Relaxed structures: Fm-3m Cu(110) on Pm-3m TbMg(110)

9 cells of Cu(110) on 4 of TbMg(110), with [1-1-4] along [001]; the film is strained by +0.1% and +0.1% in the plane and +0.2% along its normal. The learned potential PET-MAD placed the film on the substrate, for up to three pairs of terminations. DFT then relaxed up to 6 Å on each side of the interface, with the rest of the substrate held and the rest of the film rigid, and the same atoms of each slab alone.

The interface (Cu90Mg20Tb20), relaxed in r2SCAN+rVV10:
130
Lattice="7.577 0 0 0 10.7155 0 0 0 38.4" pbc="T T F"
Mg 1.893 2.669 7.244
Mg 5.681 2.669 7.244
Mg 1.893 8.027 7.244
Mg 5.681 8.027 7.244
Tb -0.001 5.347 7.401
Tb 3.788 5.347 7.401
Tb -0.001 10.705 7.401
Tb 3.788 10.705 7.401
Tb 3.784 2.677 9.917
Tb 7.572 2.677 9.917
Tb 3.784 8.035 9.917
Tb 7.572 8.035 9.917
Mg 1.894 0 10.003
Mg 5.683 0 10.003
Mg 1.894 5.358 10.003
Mg 5.683 5.358 10.003
Tb 0 0 12.637
Tb 3.788 0 12.637
Mg 1.894 2.679 12.637
Mg 5.683 2.679 12.637
Tb 0 5.358 12.637
Tb 3.788 5.358 12.637
Mg 1.894 8.037 12.637
Mg 5.683 8.037 12.637
Tb 7.575 8.037 15.118
Tb 3.791 8.057 15.192
Mg 5.631 5.391 15.347
Mg 1.928 10.704 15.347
Mg 5.771 0.003 15.378
Tb 3.788 2.683 15.433
Mg 1.828 5.38 15.376
Tb 0.003 2.7 15.473
Mg 5.928 8.005 17.707
Mg 1.653 8.143 17.699
Tb 3.519 5.733 18.084
Tb 4.063 10.42 18.08
Tb 0.375 0.145 18.172
Tb 7.212 5.285 18.155
Mg 5.505 2.529 18.305
Mg 2.081 2.908 18.31
Cu 0.004 2.734 19.942
Cu 3.402 1.505 20.077
Cu 4.21 3.957 20.078
Cu 5.212 6.42 20.054
Cu 1.721 7.399 20.074
Cu 5.874 8.788 20.072
Cu 2.385 9.76 20.062
Cu 6.388 0.462 20.156
Cu 1.193 5.013 20.155
Cu 1.207 0.92 21.159
Cu 6.392 4.554 21.164
Cu 7.241 6.897 21.246
Cu 3.799 8.089 21.249
Cu 0.352 9.293 21.246
Cu 5.439 2.235 21.328
Cu 2.16 3.238 21.316
Cu 3.094 5.75 21.317
Cu 4.501 10.429 21.325
Cu 0.013 2.737 22.492
Cu 6.723 0.362 22.566
Cu 3.367 1.526 22.583
Cu 4.228 3.947 22.584
Cu 0.875 5.112 22.565
Cu 5.121 6.315 22.551
Cu 1.702 7.506 22.555
Cu 5.895 8.681 22.556
Cu 2.475 9.872 22.554
Cu 1.256 0.964 23.773
Cu 5.484 2.143 23.807
Cu 2.113 3.331 23.804
Cu 6.341 4.509 23.773
Cu 2.964 5.723 23.813
Cu 7.178 6.903 23.795
Cu 3.799 8.095 23.792
Cu 0.419 9.285 23.795
Cu 4.633 10.467 23.815
Cu 6.745 0.355 25.064
Cu 3.373 1.546 25.071
Cu 0.011 2.737 25.051
Cu 4.224 3.929 25.071
Cu 0.853 5.119 25.063
Cu 5.072 6.301 25.054
Cu 1.694 7.505 25.062
Cu 5.904 8.685 25.062
Cu 2.525 9.889 25.054
Cu 1.273 0.951 26.325
Cu 5.483 2.142 26.325
Cu 2.115 3.333 26.325
Cu 6.324 4.523 26.325
Cu 2.957 5.714 26.325
Cu 7.166 6.904 26.325
Cu 3.799 8.095 26.325
Cu 0.431 9.286 26.325
Cu 4.641 10.476 26.325
Cu 6.746 0.357 27.562
Cu 3.378 1.547 27.562
Cu 0.011 2.738 27.562
Cu 4.22 3.928 27.562
Cu 0.852 5.119 27.562
Cu 5.062 6.31 27.562
Cu 1.694 7.5 27.562
Cu 5.904 8.691 27.562
Cu 2.536 9.882 27.562
Cu 1.274 0.954 28.798
Cu 5.483 2.145 28.798
Cu 2.116 3.336 28.798
Cu 6.325 4.526 28.798
Cu 2.958 5.717 28.798
Cu 7.167 6.907 28.798
Cu 3.8 8.098 28.798
Cu 0.432 9.289 28.798
Cu 4.642 10.479 28.798
Cu 6.745 0.356 30.094
Cu 3.377 1.547 30.094
Cu 0.01 2.737 30.094
Cu 4.219 3.928 30.094
Cu 0.852 5.119 30.094
Cu 5.061 6.309 30.094
Cu 1.694 7.5 30.094
Cu 5.903 8.691 30.094
Cu 2.535 9.881 30.094
Cu 1.272 0.951 31.229
Cu 5.481 2.141 31.229
Cu 2.114 3.332 31.229
Cu 6.323 4.522 31.229
Cu 2.955 5.713 31.229
Cu 7.165 6.904 31.229
Cu 3.797 8.094 31.229
Cu 0.43 9.285 31.229
Cu 4.639 10.475 31.229

The strained slab of Fm-3m Cu(110) alone (Cu90), relaxed in r2SCAN+rVV10:
90
Lattice="7.577 0 0 0 10.7155 0 0 0 25.6" pbc="T T F"
Cu 6.746 0.356 7.211
Cu 3.378 1.546 7.211
Cu 0.011 2.737 7.211
Cu 4.22 3.928 7.211
Cu 0.853 5.118 7.211
Cu 5.062 6.309 7.211
Cu 1.694 7.499 7.211
Cu 5.904 8.69 7.211
Cu 2.536 9.881 7.211
Cu 1.274 0.951 8.345
Cu 5.483 2.142 8.345
Cu 2.115 3.332 8.345
Cu 6.325 4.523 8.345
Cu 2.957 5.714 8.345
Cu 7.167 6.904 8.345
Cu 3.799 8.095 8.345
Cu 0.432 9.286 8.345
Cu 4.641 10.476 8.345
Cu 6.746 0.356 9.652
Cu 3.378 1.547 9.652
Cu 0.011 2.737 9.652
Cu 4.22 3.928 9.652
Cu 0.853 5.119 9.652
Cu 5.062 6.309 9.652
Cu 1.694 7.5 9.652
Cu 5.904 8.69 9.652
Cu 2.536 9.881 9.652
Cu 1.274 0.951 10.896
Cu 5.483 2.142 10.896
Cu 2.115 3.332 10.896
Cu 6.325 4.523 10.896
Cu 2.957 5.714 10.896
Cu 7.167 6.904 10.896
Cu 3.799 8.095 10.896
Cu 0.432 9.285 10.896
Cu 4.641 10.476 10.896
Cu 6.746 0.356 12.16
Cu 3.378 1.546 12.16
Cu 0.011 2.737 12.16
Cu 4.22 3.927 12.16
Cu 0.853 5.118 12.16
Cu 5.062 6.309 12.16
Cu 1.694 7.499 12.16
Cu 5.904 8.69 12.16
Cu 2.536 9.88 12.16
Cu 1.274 0.951 13.422
Cu 5.483 2.141 13.422
Cu 2.115 3.332 13.422
Cu 6.325 4.522 13.422
Cu 2.957 5.713 13.422
Cu 7.167 6.904 13.422
Cu 3.799 8.094 13.422
Cu 0.432 9.285 13.422
Cu 4.641 10.476 13.422
Cu 6.746 0.356 14.66
Cu 3.378 1.547 14.66
Cu 0.011 2.737 14.66
Cu 4.22 3.928 14.66
Cu 0.853 5.118 14.66
Cu 5.062 6.309 14.66
Cu 1.695 7.5 14.66
Cu 5.904 8.69 14.66
Cu 2.537 9.881 14.66
Cu 1.274 0.954 15.895
Cu 5.484 2.144 15.895
Cu 2.116 3.335 15.895
Cu 6.326 4.526 15.895
Cu 2.958 5.716 15.895
Cu 7.168 6.907 15.895
Cu 3.8 8.097 15.895
Cu 0.432 9.288 15.895
Cu 4.642 10.479 15.895
Cu 6.745 0.356 17.192
Cu 3.378 1.546 17.192
Cu 0.01 2.737 17.192
Cu 4.22 3.928 17.192
Cu 0.852 5.118 17.192
Cu 5.061 6.309 17.192
Cu 1.694 7.499 17.192
Cu 5.903 8.69 17.192
Cu 2.536 9.881 17.192
Cu 1.272 0.95 18.326
Cu 5.481 2.14 18.326
Cu 2.114 3.331 18.326
Cu 6.323 4.522 18.326
Cu 2.956 5.712 18.326
Cu 7.165 6.903 18.326
Cu 3.798 8.094 18.326
Cu 0.43 9.284 18.326
Cu 4.64 10.475 18.326
